Relaxed structures: P63/mmc Al5C3N(0001) on F-43m InP(110)

10 cells of Al5C3N(0001) on 4 of InP(110), with [1-100] along [001]; the film is strained by +2.3% and +0.2% in the plane and −0.4% along its normal. The learned potential PET-MAD placed the film on the substrate, for up to three pairs of terminations. DFT then relaxed up to 6 Å on each side of the interface, with the rest of the substrate held and the rest of the film rigid, and the same atoms of each slab alone.

The interface (100 Al, 60 C, 44 In, 20 N and 44 P atoms), relaxed in r2SCAN+rVV10:
268
Lattice="0 5.886 0 -16.6482 0 0 0 0 56" pbc="T T F"
P -14.569 4.235 6.797
P -10.407 4.235 6.797
P -6.245 4.235 6.797
P -2.083 4.235 6.797
In -12.489 5.468 7.458
In -8.327 5.468 7.458
In -4.165 5.468 7.458
In -0.003 5.468 7.458
In -14.565 2.93 9.017
In -10.403 2.93 9.017
In -6.24 2.93 9.017
In -2.079 2.93 9.017
P -16.646 1.466 9.117
P -12.484 1.466 9.117
P -8.322 1.466 9.117
P -4.16 1.466 9.117
P -14.566 4.383 11.151
P -10.404 4.383 11.151
P -6.242 4.383 11.151
P -2.08 4.383 11.151
In -16.646 5.865 11.211
In -12.484 5.865 11.211
In -8.322 5.865 11.211
In -4.16 5.865 11.211
P -12.486 1.472 13.257
P -8.324 1.472 13.257
P -4.162 1.472 13.257
P 0 1.472 13.257
In -14.567 2.943 13.257
In -10.405 2.943 13.257
In -6.243 2.943 13.257
In -2.081 2.943 13.257
In -12.486 0 15.338
In -8.324 0 15.338
In -4.162 0 15.338
In 0 0 15.338
P -14.567 4.415 15.338
P -10.405 4.415 15.338
P -6.243 4.415 15.338
P -2.081 4.415 15.338
P -12.486 1.472 17.419
P -8.324 1.472 17.419
P -4.162 1.472 17.419
P 0 1.472 17.419
In -14.567 2.943 17.419
In -10.405 2.943 17.419
In -6.243 2.943 17.419
In -2.081 2.943 17.419
In -12.486 0 19.5
In -8.324 0 19.5
In -4.162 0 19.5
In 0 0 19.5
P -14.567 4.415 19.5
P -10.405 4.415 19.5
P -6.243 4.415 19.5
P -2.081 4.415 19.5
P -12.486 1.472 21.581
P -8.324 1.472 21.581
P -4.162 1.472 21.581
P 0 1.472 21.581
In -14.567 2.943 21.581
In -10.405 2.943 21.581
In -6.243 2.943 21.581
In -2.081 2.943 21.581
P -6.258 4.428 23.643
P -2.072 4.429 23.642
In -16.619 5.866 23.647
In -4.166 5.873 23.623
In -12.488 0.018 23.726
P -14.541 4.385 23.68
P -10.435 4.385 23.679
In -8.358 5.868 23.652
P -4.169 1.579 25.63
P -16.635 1.517 25.695
P -8.346 1.512 25.707
In -6.286 2.978 25.739
In -2.053 2.975 25.736
In -14.501 2.915 25.787
In -10.475 2.916 25.785
P -12.489 1.348 25.947
In -4.169 5.685 27.357
In -16.63 5.68 27.522
In -8.359 5.693 27.559
P -6.219 4.381 27.846
P -2.119 4.378 27.843
P -14.666 4.242 27.915
P -10.321 4.237 27.916
In -12.491 5.616 28.065
Al -15.754 3.907 30.308
Al -9.213 3.904 30.308
Al -5.845 3.96 30.296
Al -2.473 3.961 30.297
Al -14.2 1.036 30.53
Al -10.767 1.036 30.528
Al -7.444 1.055 30.532
Al -0.869 1.054 30.533
C -15.843 0.004 30.639
C -9.121 0.005 30.63
Al -4.157 1.059 30.556
Al -12.482 3.845 30.583
C -12.483 5.882 30.551
C -5.809 0.035 30.724
C -2.506 0.036 30.724
C -7.523 2.982 30.698
C -4.159 2.998 30.684
C -0.795 2.983 30.699
C -14.138 2.926 30.815
C -10.827 2.925 30.819
Al -12.483 0.023 32.608
Al -5.804 0.011 32.648
Al -2.511 0.011 32.648
Al -7.484 3.018 32.614
Al -4.158 3.034 32.604
Al -0.834 3.018 32.615
Al -15.863 5.875 32.612
Al -9.102 5.875 32.608
Al -14.184 2.971 32.708
Al -10.782 2.97 32.71
C -14.142 0.965 33.609
C -10.823 0.964 33.607
C -7.492 0.983 33.634
C -0.826 0.984 33.636
C -5.825 3.944 33.647
C -2.493 3.944 33.647
C -12.483 3.974 33.623
C -4.159 0.993 33.653
C -15.821 3.951 33.653
C -9.145 3.952 33.651
Al -15.86 1.943 34.623
Al -12.484 1.93 34.622
Al -9.106 1.941 34.623
Al -5.807 1.965 34.617
Al -2.509 1.965 34.617
Al -14.153 4.929 34.629
Al -10.812 4.929 34.628
Al -7.478 4.906 34.634
Al -4.158 4.909 34.635
Al -0.839 4.906 34.635
C -15.812 1.969 36.542
C -12.483 1.969 36.542
C -9.153 1.969 36.542
C -5.823 1.969 36.542
C -2.494 1.969 36.542
C -14.148 4.912 36.542
C -10.818 4.912 36.542
C -7.488 4.912 36.542
C -4.159 4.912 36.542
C -0.829 4.912 36.542
Al -14.147 0.972 36.826
Al -10.818 0.972 36.826
Al -7.488 0.972 36.826
Al -4.158 0.972 36.826
Al -0.829 0.972 36.826
Al -15.812 3.915 36.826
Al -12.482 3.915 36.826
Al -9.153 3.915 36.826
Al -5.823 3.915 36.826
Al -2.494 3.915 36.826
N -14.148 0.97 38.805
N -10.818 0.97 38.805
N -7.488 0.97 38.805
N -4.159 0.97 38.805
N -0.829 0.97 38.805
Al -15.812 1.965 38.805
Al -12.483 1.965 38.805
Al -9.153 1.965 38.805
Al -5.823 1.965 38.805
Al -2.494 1.965 38.805
N -15.812 3.913 38.805
N -12.483 3.913 38.805
N -9.153 3.913 38.805
N -5.824 3.913 38.805
N -2.494 3.913 38.805
Al -14.147 4.908 38.805
Al -10.818 4.908 38.805
Al -7.488 4.908 38.805
Al -4.159 4.908 38.805
Al -0.829 4.908 38.805
Al -14.147 0.969 40.783
Al -10.818 0.969 40.783
Al -7.488 0.969 40.783
Al -4.158 0.969 40.783
Al -0.829 0.969 40.783
Al -15.812 3.912 40.783
Al -12.482 3.912 40.783
Al -9.153 3.912 40.783
Al -5.823 3.912 40.783
Al -2.494 3.912 40.783
C -15.812 1.966 41.068
C -12.483 1.966 41.068
C -9.153 1.966 41.068
C -5.823 1.966 41.068
C -2.494 1.966 41.068
C -14.147 4.909 41.068
C -10.818 4.909 41.068
C -7.488 4.909 41.068
C -4.159 4.909 41.068
C -0.829 4.909 41.068
Al -15.812 1.954 42.985
Al -12.482 1.954 42.985
Al -9.153 1.954 42.985
Al -5.823 1.954 42.985
Al -2.494 1.954 42.985
Al -14.147 4.896 42.985
Al -10.818 4.896 42.985
Al -7.488 4.896 42.985
Al -4.158 4.896 42.985
Al -0.829 4.896 42.985
C -14.147 0.983 43.974
C -10.818 0.983 43.974
C -7.488 0.983 43.974
C -4.158 0.983 43.974
C -0.829 0.983 43.974
C -15.812 3.926 43.974
C -12.482 3.926 43.974
C -9.153 3.926 43.974
C -5.823 3.926 43.974
C -2.494 3.926 43.974
Al -15.812 0.017 44.96
Al -12.482 0.017 44.96
Al -9.153 0.017 44.96
Al -5.823 0.017 44.96
Al -2.493 0.017 44.96
Al -14.147 2.959 44.96
Al -10.817 2.959 44.96
Al -7.488 2.959 44.96
Al -4.158 2.959 44.96
Al -0.829 2.959 44.96
C -15.81 0.015 46.871
C -12.481 0.015 46.871
C -9.151 0.015 46.871
C -5.822 0.015 46.871
C -2.492 0.015 46.871
C -14.146 2.958 46.871
C -10.816 2.958 46.871
C -7.486 2.958 46.871
C -4.157 2.958 46.871
C -0.827 2.958 46.871
Al -14.146 1.011 47.183
Al -10.816 1.011 47.183
Al -7.486 1.011 47.183
Al -4.157 1.011 47.183
Al -0.827 1.011 47.183
Al -15.81 3.954 47.183
Al -12.481 3.954 47.183
Al -9.151 3.954 47.183
Al -5.821 3.954 47.183
Al -2.492 3.954 47.183
Al -15.812 0.016 49.06
Al -12.482 0.016 49.06
Al -9.153 0.016 49.06
Al -5.823 0.016 49.06
Al -2.494 0.016 49.06
Al -14.147 2.959 49.06
Al -10.818 2.959 49.06
Al -7.488 2.959 49.06
Al -4.158 2.959 49.06
Al -0.829 2.959 49.06
N -14.147 1.009 49.2
N -10.817 1.009 49.2
N -7.488 1.009 49.2
N -4.158 1.009 49.2
N -0.829 1.009 49.2
N -15.812 3.952 49.2
N -12.482 3.952 49.2
N -9.153 3.952 49.2
N -5.823 3.952 49.2
N -2.493 3.952 49.2

The strained slab of P63/mmc Al5C3N(0001) alone (100 Al, 60 C and 20 N atoms), relaxed in r2SCAN+rVV10:
180
Lattice="0 5.886 0 -16.6482 0 0 0 0 32" pbc="T T F"
Al -14.149 1.013 6.651
Al -10.82 1.013 6.651
Al -7.49 1.012 6.651
Al -4.16 1.013 6.651
Al -0.83 1.012 6.651
Al -15.814 3.955 6.651
Al -12.484 3.956 6.651
Al -9.154 3.956 6.651
Al -5.825 3.955 6.651
Al -2.495 3.956 6.651
C -15.814 0.017 6.862
C -12.485 0.018 6.862
C -9.155 0.018 6.862
C -5.824 0.017 6.862
C -2.495 0.018 6.862
C -14.149 2.961 6.862
C -10.819 2.961 6.862
C -7.49 2.96 6.862
C -4.16 2.961 6.862
C -0.831 2.96 6.862
Al -15.814 0.028 8.8
Al -12.484 0.029 8.8
Al -9.155 0.028 8.8
Al -5.825 0.028 8.8
Al -2.495 0.029 8.8
Al -14.149 2.971 8.8
Al -10.819 2.972 8.8
Al -7.49 2.971 8.8
Al -4.16 2.972 8.8
Al -0.831 2.971 8.8
C -14.149 0.995 9.798
C -10.819 0.995 9.798
C -7.49 0.995 9.798
C -4.16 0.995 9.798
C -0.83 0.995 9.798
C -15.814 3.938 9.798
C -12.484 3.938 9.798
C -9.155 3.938 9.798
C -5.825 3.938 9.798
C -2.495 3.938 9.798
Al -15.814 1.96 10.787
Al -12.484 1.96 10.787
Al -9.154 1.96 10.787
Al -5.825 1.96 10.787
Al -2.495 1.96 10.787
Al -14.149 4.903 10.787
Al -10.819 4.904 10.787
Al -7.49 4.904 10.787
Al -4.16 4.904 10.787
Al -0.83 4.903 10.787
C -15.814 1.97 12.703
C -12.484 1.97 12.703
C -9.155 1.97 12.703
C -5.825 1.97 12.703
C -2.495 1.97 12.703
C -14.149 4.913 12.703
C -10.819 4.913 12.703
C -7.49 4.913 12.703
C -4.16 4.913 12.703
C -0.831 4.913 12.703
Al -14.149 0.973 12.988
Al -10.819 0.973 12.988
Al -7.49 0.973 12.988
Al -4.16 0.973 12.988
Al -0.83 0.973 12.988
Al -15.814 3.916 12.988
Al -12.484 3.916 12.988
Al -9.155 3.916 12.988
Al -5.825 3.916 12.988
Al -2.495 3.916 12.988
N -14.149 0.971 14.966
N -10.819 0.971 14.966
N -7.49 0.971 14.966
N -4.16 0.971 14.966
N -0.831 0.971 14.966
Al -15.814 1.966 14.966
Al -12.484 1.966 14.966
Al -9.155 1.966 14.966
Al -5.825 1.966 14.966
Al -2.495 1.966 14.966
N -15.814 3.914 14.966
N -12.484 3.914 14.966
N -9.155 3.914 14.966
N -5.825 3.914 14.966
N -2.495 3.914 14.966
Al -14.149 4.909 14.966
Al -10.819 4.909 14.966
Al -7.49 4.909 14.966
Al -4.16 4.909 14.966
Al -0.831 4.909 14.966
Al -14.149 0.97 16.944
Al -10.819 0.97 16.944
Al -7.49 0.97 16.944
Al -4.16 0.97 16.944
Al -0.83 0.97 16.944
Al -15.814 3.913 16.944
Al -12.484 3.913 16.944
Al -9.154 3.913 16.944
Al -5.825 3.913 16.944
Al -2.495 3.913 16.944
C -15.814 1.966 17.229
C -12.484 1.966 17.229
C -9.155 1.966 17.229
C -5.825 1.966 17.229
C -2.495 1.966 17.229
C -14.149 4.909 17.229
C -10.819 4.909 17.229
C -7.49 4.909 17.229
C -4.16 4.909 17.229
C -0.83 4.909 17.229
Al -15.814 1.954 19.146
Al -12.484 1.954 19.146
Al -9.154 1.954 19.146
Al -5.825 1.954 19.146
Al -2.495 1.954 19.146
Al -14.149 4.897 19.146
Al -10.819 4.897 19.146
Al -7.489 4.897 19.146
Al -4.16 4.897 19.146
Al -0.83 4.897 19.146
C -14.149 0.984 20.135
C -10.819 0.984 20.135
C -7.49 0.984 20.135
C -4.16 0.984 20.135
C -0.83 0.984 20.135
C -15.814 3.927 20.135
C -12.484 3.927 20.135
C -9.154 3.927 20.135
C -5.825 3.927 20.135
C -2.495 3.927 20.135
Al -15.813 0.017 21.121
Al -12.484 0.017 21.121
Al -9.154 0.017 21.121
Al -5.824 0.017 21.121
Al -2.495 0.017 21.121
Al -14.149 2.96 21.121
Al -10.819 2.96 21.121
Al -7.489 2.96 21.121
Al -4.16 2.96 21.121
Al -0.83 2.96 21.121
C -15.812 0.015 23.032
C -12.482 0.015 23.032
C -9.153 0.015 23.032
C -5.823 0.015 23.032
C -2.493 0.015 23.032
C -14.147 2.958 23.032
C -10.818 2.958 23.032
C -7.488 2.958 23.032
C -4.158 2.958 23.032
C -0.829 2.958 23.032
Al -14.147 1.012 23.345
Al -10.818 1.012 23.345
Al -7.488 1.012 23.345
Al -4.158 1.012 23.345
Al -0.829 1.012 23.345
Al -15.812 3.955 23.345
Al -12.482 3.955 23.345
Al -9.153 3.955 23.345
Al -5.823 3.955 23.345
Al -2.493 3.955 23.345
Al -15.814 0.017 25.221
Al -12.484 0.017 25.221
Al -9.154 0.017 25.221
Al -5.825 0.017 25.221
Al -2.495 0.017 25.221
Al -14.149 2.96 25.221
Al -10.819 2.96 25.221
Al -7.49 2.96 25.221
Al -4.16 2.96 25.221
Al -0.83 2.96 25.221
N -14.149 1.01 25.361
N -10.819 1.01 25.361
N -7.489 1.01 25.361
N -4.16 1.01 25.361
N -0.83 1.01 25.361
N -15.813 3.953 25.361
N -12.484 3.953 25.361
N -9.154 3.953 25.361
N -5.825 3.953 25.361
N -2.495 3.953 25.361

The interface (100 Al, 60 C, 44 In, 20 N and 44 P atoms), relaxed in r2SCAN+rVV10:
268
Lattice="0 5.886 0 -16.6482 0 0 0 0 56" pbc="T T F"
P -14.569 4.235 6.779
P -10.407 4.235 6.779
P -6.245 4.235 6.779
P -2.083 4.235 6.779
In -12.489 5.468 7.44
In -8.327 5.468 7.44
In -4.165 5.468 7.44
In -0.003 5.468 7.44
In -14.565 2.93 8.999
In -10.403 2.93 8.999
In -6.24 2.93 8.999
In -2.079 2.93 8.999
P -16.646 1.466 9.099
P -12.484 1.466 9.099
P -8.322 1.466 9.099
P -4.16 1.466 9.099
P -14.566 4.383 11.133
P -10.404 4.383 11.133
P -6.242 4.383 11.133
P -2.08 4.383 11.133
In -16.646 5.865 11.193
In -12.484 5.865 11.193
In -8.322 5.865 11.193
In -4.16 5.865 11.193
P -12.486 1.472 13.239
P -8.324 1.472 13.239
P -4.162 1.472 13.239
P 0 1.472 13.239
In -14.567 2.943 13.239
In -10.405 2.943 13.239
In -6.243 2.943 13.239
In -2.081 2.943 13.239
In -12.486 0 15.32
In -8.324 0 15.32
In -4.162 0 15.32
In 0 0 15.32
P -14.567 4.415 15.32
P -10.405 4.415 15.32
P -6.243 4.415 15.32
P -2.081 4.415 15.32
P -12.486 1.472 17.401
P -8.324 1.472 17.401
P -4.162 1.472 17.401
P 0 1.472 17.401
In -14.567 2.943 17.401
In -10.405 2.943 17.401
In -6.243 2.943 17.401
In -2.081 2.943 17.401
In -12.486 0 19.482
In -8.324 0 19.482
In -4.162 0 19.482
In 0 0 19.482
P -14.567 4.415 19.482
P -10.405 4.415 19.482
P -6.243 4.415 19.482
P -2.081 4.415 19.482
P -12.486 1.472 21.563
P -8.324 1.472 21.563
P -4.162 1.472 21.563
P 0 1.472 21.563
In -14.567 2.943 21.563
In -10.405 2.943 21.563
In -6.243 2.943 21.563
In -2.081 2.943 21.563
P -10.412 4.434 23.627
P -2.1 4.406 23.63
In -12.512 5.871 23.606
In -8.305 5.863 23.609
In -4.171 0.014 23.689
P -14.593 4.405 23.651
P -6.227 4.388 23.666
In -0.02 5.885 23.661
P -12.517 1.573 25.62
P -8.327 1.557 25.628
In -2.121 2.927 25.711
In -10.415 2.98 25.722
P -0.033 1.451 25.778
In -6.183 2.935 25.786
In -14.649 2.961 25.767
P -4.166 1.392 25.867
In -12.511 5.671 27.335
In -8.345 5.67 27.364
In -0.085 5.649 27.711
P -10.441 4.381 27.841
P -2.067 4.174 27.862
P -6.361 4.314 27.901
P -14.533 4.361 27.88
In -4.137 5.606 27.889
N -3.938 0.002 30.348
Al -7.2 3.942 30.349
Al -13.946 3.96 30.341
N -0.568 0.017 30.407
Al -10.571 3.978 30.368
N -7.269 0.047 30.485
N -13.895 0.063 30.5
N -10.585 0.081 30.505
N -15.618 2.944 30.528
N -12.263 2.988 30.466
N -8.879 2.978 30.472
N -5.546 2.921 30.561
N -2.273 2.896 30.62
Al -0.628 3.899 30.619
Al -15.547 1.036 30.698
Al -5.613 1.018 30.701
Al -2.252 0.998 30.688
Al -12.239 1.064 30.692
Al -8.928 1.056 30.689
Al -3.907 3.883 30.702
Al -10.585 0.012 32.498
Al -15.542 2.991 32.504
Al -12.248 3.032 32.458
Al -8.913 3.024 32.461
Al -5.632 2.972 32.528
Al -13.886 5.88 32.503
Al -7.284 5.867 32.505
Al -2.249 2.939 32.571
Al -3.939 5.884 32.61
Al -0.564 5.882 32.554
C -15.571 1.017 32.813
C -8.916 1.045 32.804
C -5.593 0.997 32.815
C -2.257 0.967 32.819
C -12.246 1.052 32.806
C -13.912 3.972 32.849
C -10.578 3.977 32.822
C -3.927 3.95 32.831
C -0.592 3.954 32.825
C -7.252 3.965 32.858
Al -15.549 1.013 34.734
Al -12.239 1.032 34.719
Al -8.932 1.029 34.719
Al -5.62 1.004 34.742
Al -0.573 3.948 34.745
Al -13.894 3.956 34.745
Al -10.584 3.954 34.725
Al -2.248 0.986 34.754
Al -3.937 3.939 34.754
Al -7.275 3.956 34.752
C -13.912 0.046 35.732
C -10.582 0.046 35.732
C -7.253 0.046 35.732
C -3.923 0.046 35.732
C -0.593 0.046 35.732
C -15.577 2.989 35.732
C -12.247 2.989 35.732
C -8.918 2.989 35.732
C -5.588 2.989 35.732
C -2.258 2.989 35.732
Al -13.912 2.019 36.721
Al -10.582 2.019 36.721
Al -7.253 2.019 36.721
Al -3.923 2.019 36.721
Al -0.593 2.019 36.721
Al -15.577 4.962 36.721
Al -12.247 4.962 36.721
Al -8.918 4.962 36.721
Al -5.588 4.962 36.721
Al -2.258 4.962 36.721
C -13.912 2.008 38.638
C -10.582 2.008 38.638
C -7.253 2.008 38.638
C -3.923 2.008 38.638
C -0.593 2.008 38.638
C -15.577 4.951 38.638
C -12.247 4.951 38.638
C -8.918 4.951 38.638
C -5.588 4.951 38.638
C -2.258 4.951 38.638
Al -13.912 0.062 38.923
Al -10.582 0.062 38.923
Al -7.253 0.062 38.923
Al -3.923 0.062 38.923
Al -0.593 0.062 38.923
Al -15.577 3.005 38.923
Al -12.247 3.005 38.923
Al -8.917 3.005 38.923
Al -5.588 3.005 38.923
Al -2.258 3.005 38.923
N -13.912 0.064 40.901
N -10.583 0.064 40.901
N -7.253 0.064 40.901
N -3.923 0.064 40.901
N -0.594 0.064 40.901
Al -13.912 2.012 40.901
Al -10.582 2.012 40.901
Al -7.253 2.012 40.901
Al -3.923 2.012 40.901
Al -0.594 2.012 40.901
N -15.577 3.007 40.901
N -12.248 3.007 40.901
N -8.918 3.007 40.901
N -5.588 3.007 40.901
N -2.259 3.007 40.901
Al -15.577 4.955 40.901
Al -12.247 4.955 40.901
Al -8.918 4.955 40.901
Al -5.588 4.955 40.901
Al -2.258 4.955 40.901
Al -13.912 0.065 42.879
Al -10.582 0.065 42.879
Al -7.253 0.065 42.879
Al -3.923 0.065 42.879
Al -0.593 0.065 42.879
Al -15.577 3.008 42.879
Al -12.247 3.008 42.879
Al -8.918 3.008 42.879
Al -5.588 3.008 42.879
Al -2.258 3.008 42.879
C -13.912 2.011 43.164
C -10.582 2.011 43.164
C -7.253 2.011 43.164
C -3.923 2.011 43.164
C -0.593 2.011 43.164
C -15.577 4.954 43.164
C -12.247 4.954 43.164
C -8.918 4.954 43.164
C -5.588 4.954 43.164
C -2.258 4.954 43.164
Al -13.912 2.019 45.078
Al -10.582 2.019 45.078
Al -7.253 2.019 45.078
Al -3.923 2.019 45.078
Al -0.593 2.019 45.078
Al -15.577 4.962 45.078
Al -12.247 4.962 45.078
Al -8.917 4.962 45.078
Al -5.588 4.962 45.078
Al -2.258 4.962 45.078
C -13.912 0.044 46.06
C -10.582 0.044 46.06
C -7.253 0.044 46.06
C -3.923 0.044 46.06
C -0.593 0.044 46.06
C -15.577 2.987 46.06
C -12.247 2.987 46.06
C -8.917 2.987 46.06
C -5.588 2.987 46.06
C -2.258 2.987 46.06
Al -15.574 1.012 47.06
Al -12.244 1.012 47.06
Al -8.915 1.012 47.06
Al -5.585 1.012 47.06
Al -2.255 1.012 47.06
Al -13.909 3.955 47.06
Al -10.579 3.955 47.06
Al -7.25 3.955 47.06
Al -3.92 3.955 47.06
Al -0.591 3.955 47.06
C -15.578 1.018 49.003
C -12.248 1.018 49.003
C -8.918 1.018 49.003
C -5.589 1.018 49.003
C -2.259 1.018 49.003
C -13.913 3.961 49.003
C -10.583 3.961 49.003
C -7.254 3.961 49.003
C -3.924 3.961 49.003
C -0.594 3.961 49.003
Al -13.913 0.022 49.228
Al -10.583 0.022 49.228
Al -7.254 0.022 49.228
Al -3.924 0.022 49.228
Al -0.594 0.022 49.228
Al -15.578 2.965 49.228
Al -12.248 2.965 49.228
Al -8.918 2.965 49.228
Al -5.589 2.965 49.228
Al -2.259 2.965 49.228

The strained slab of P63/mmc Al5C3N(0001) alone (100 Al, 60 C and 20 N atoms), relaxed in r2SCAN+rVV10:
180
Lattice="0 5.886 0 -16.6482 0 0 0 0 32" pbc="T T F"
N -13.918 0.023 6.646
N -10.589 0.023 6.646
N -7.258 0.024 6.646
N -3.929 0.023 6.646
N -0.599 0.024 6.646
N -15.583 2.966 6.646
N -12.253 2.967 6.646
N -8.923 2.966 6.646
N -5.594 2.966 6.646
N -2.264 2.966 6.646
Al -15.582 1.016 6.783
Al -12.253 1.016 6.783
Al -8.924 1.016 6.783
Al -5.594 1.016 6.783
Al -2.264 1.016 6.783
Al -13.918 3.959 6.783
Al -10.588 3.959 6.783
Al -7.259 3.959 6.783
Al -3.929 3.959 6.783
Al -0.599 3.959 6.783
Al -13.918 0.024 8.655
Al -10.588 0.024 8.655
Al -7.259 0.024 8.655
Al -3.929 0.024 8.655
Al -0.599 0.024 8.655
Al -15.583 2.967 8.655
Al -12.253 2.967 8.655
Al -8.924 2.967 8.655
Al -5.594 2.967 8.655
Al -2.264 2.967 8.655
C -15.583 1.021 8.961
C -12.253 1.021 8.961
C -8.924 1.022 8.961
C -5.594 1.021 8.961
C -2.264 1.021 8.961
C -13.918 3.964 8.961
C -10.588 3.964 8.961
C -7.259 3.964 8.961
C -3.929 3.964 8.961
C -0.599 3.964 8.961
Al -15.583 1.012 10.873
Al -12.253 1.012 10.873
Al -8.924 1.012 10.873
Al -5.594 1.012 10.873
Al -2.264 1.012 10.873
Al -13.918 3.955 10.873
Al -10.589 3.955 10.873
Al -7.259 3.955 10.873
Al -3.929 3.955 10.873
Al -0.6 3.955 10.873
C -13.918 0.048 11.866
C -10.589 0.048 11.866
C -7.259 0.048 11.866
C -3.93 0.048 11.866
C -0.6 0.048 11.866
C -15.583 2.991 11.866
C -12.254 2.991 11.866
C -8.924 2.991 11.866
C -5.594 2.991 11.866
C -2.265 2.991 11.866
Al -13.919 2.021 12.854
Al -10.589 2.021 12.854
Al -7.259 2.021 12.854
Al -3.93 2.021 12.854
Al -0.6 2.021 12.854
Al -15.583 4.964 12.854
Al -12.254 4.964 12.854
Al -8.924 4.964 12.854
Al -5.594 4.964 12.854
Al -2.265 4.964 12.854
C -13.918 2.011 14.771
C -10.589 2.011 14.771
C -7.259 2.011 14.771
C -3.93 2.011 14.771
C -0.6 2.011 14.771
C -15.583 4.954 14.771
C -12.254 4.954 14.771
C -8.924 4.954 14.771
C -5.594 4.954 14.771
C -2.265 4.954 14.771
Al -13.918 0.064 15.056
Al -10.589 0.064 15.056
Al -7.259 0.064 15.056
Al -3.93 0.064 15.056
Al -0.6 0.064 15.056
Al -15.583 3.007 15.056
Al -12.254 3.007 15.056
Al -8.924 3.007 15.056
Al -5.594 3.007 15.056
Al -2.265 3.007 15.056
N -13.919 0.066 17.034
N -10.589 0.066 17.034
N -7.26 0.066 17.034
N -3.93 0.066 17.034
N -0.6 0.066 17.034
Al -13.919 2.014 17.034
Al -10.589 2.014 17.034
Al -7.259 2.014 17.034
Al -3.93 2.014 17.034
Al -0.6 2.014 17.034
N -15.584 3.009 17.034
N -12.254 3.009 17.034
N -8.924 3.009 17.034
N -5.595 3.009 17.034
N -2.265 3.009 17.034
Al -15.583 4.957 17.034
Al -12.254 4.957 17.034
Al -8.924 4.957 17.034
Al -5.595 4.957 17.034
Al -2.265 4.957 17.034
Al -13.918 0.067 19.012
Al -10.589 0.067 19.012
Al -7.259 0.067 19.012
Al -3.93 0.067 19.012
Al -0.6 0.067 19.012
Al -15.583 3.01 19.012
Al -12.254 3.01 19.012
Al -8.924 3.01 19.012
Al -5.594 3.01 19.012
Al -2.265 3.01 19.012
C -13.918 2.013 19.297
C -10.589 2.013 19.297
C -7.259 2.013 19.297
C -3.93 2.013 19.297
C -0.6 2.013 19.297
C -15.583 4.956 19.297
C -12.254 4.956 19.297
C -8.924 4.956 19.297
C -5.594 4.956 19.297
C -2.265 4.956 19.297
Al -13.918 2.021 21.211
Al -10.589 2.021 21.211
Al -7.259 2.021 21.211
Al -3.929 2.021 21.211
Al -0.6 2.021 21.211
Al -15.583 4.964 21.211
Al -12.254 4.964 21.211
Al -8.924 4.964 21.211
Al -5.594 4.964 21.211
Al -2.265 4.964 21.211
C -13.918 0.046 22.193
C -10.589 0.046 22.193
C -7.259 0.046 22.193
C -3.929 0.046 22.193
C -0.6 0.046 22.193
C -15.583 2.989 22.193
C -12.254 2.989 22.193
C -8.924 2.989 22.193
C -5.594 2.989 22.193
C -2.264 2.989 22.193
Al -15.581 1.015 23.193
Al -12.251 1.015 23.193
Al -8.921 1.015 23.193
Al -5.592 1.015 23.193
Al -2.262 1.015 23.193
Al -13.916 3.958 23.193
Al -10.586 3.958 23.193
Al -7.256 3.958 23.193
Al -3.927 3.958 23.193
Al -0.597 3.958 23.193
C -15.584 1.02 25.136
C -12.255 1.02 25.136
C -8.925 1.02 25.136
C -5.595 1.02 25.136
C -2.266 1.02 25.136
C -13.92 3.964 25.136
C -10.59 3.964 25.136
C -7.26 3.964 25.136
C -3.931 3.964 25.136
C -0.601 3.964 25.136
Al -13.92 0.025 25.361
Al -10.59 0.025 25.361
Al -7.26 0.025 25.361
Al -3.931 0.025 25.361
Al -0.601 0.025 25.361
Al -15.584 2.968 25.361
Al -12.255 2.968 25.361
Al -8.925 2.968 25.361
Al -5.595 2.968 25.361
Al -2.266 2.968 25.361
